Relaxed crystal structures

AcS (Fm-3m), relaxed in PBE:
{"group": "Fm-3m", "cell": {"a": 6.091}, "sites": [["Ac", "4a", 0, 0, 0], ["S", "4b", 0.5, 0.5, 0.5]]}

PaN (Fm-3m), relaxed in PBE:
{"group": "Fm-3m", "cell": {"a": 4.953}, "sites": [["Pa", "4a", 0, 0, 0], ["N", "4b", 0.5, 0.5, 0.5]]}

UN (Fm-3m), no spin, relaxed in PBE:
{"group": "Fm-3m", "cell": {"a": 4.856}, "sites": [["U", "4a", 0, 0, 0], ["N", "4b", 0.5, 0.5, 0.5]]}

AcO (Fm-3m), relaxed in PBE:
{"group": "Fm-3m", "cell": {"a": 5.382}, "sites": [["Ac", "4a", 0, 0, 0], ["O", "4b", 0.5, 0.5, 0.5]]}

AcSe (Fm-3m), relaxed in PBE:
{"group": "Fm-3m", "cell": {"a": 6.317}, "sites": [["Ac", "4a", 0, 0, 0], ["Se", "4b", 0.5, 0.5, 0.5]]}

CeN (Fm-3m), no spin, relaxed in PBE:
{"group": "Fm-3m", "cell": {"a": 5.049}, "sites": [["Ce", "4a", 0, 0, 0], ["N", "4b", 0.5, 0.5, 0.5]]}
